Relaxed structures: Fd-3m Si(100) on P4/nmm SnO(001)

1 cell of Si(100) on 1 of SnO(001), with [01-1] along [100]; the film is strained by −1.1% and −1.1% in the plane and +1.0% along its normal. The learned potential PET-MAD placed the film on the substrate, for up to three pairs of terminations. DFT then relaxed up to 6 Å on each side of the interface, with the rest of the substrate held and the rest of the film rigid, and the same atoms of each slab alone.

The strained slab of Fd-3m Si(100) alone (H2Si17), relaxed in r2SCAN+rVV10:
19
Lattice="3.7972 0 0 0 3.7972 0 0 0 38.4" pbc="T T F"
Si 1.892 2.513 7.722
Si 3.79 1.873 8.928
Si 3.791 3.787 10.33
Si 1.892 3.779 11.703
Si 1.892 1.879 13.086
Si 3.791 1.879 14.458
Si 3.791 3.778 15.83
Si 1.892 3.778 17.201
Si 1.892 1.879 18.573
Si 3.791 1.879 19.945
Si 3.791 3.778 21.316
Si 1.892 3.778 22.688
Si 1.892 1.879 24.06
Si 3.791 1.884 25.428
Si 0.025 3.784 26.797
Si 1.929 3.788 28.166
Si 1.597 1.889 29.469
H 0.127 1.893 29.677
H 2.138 1.889 30.851
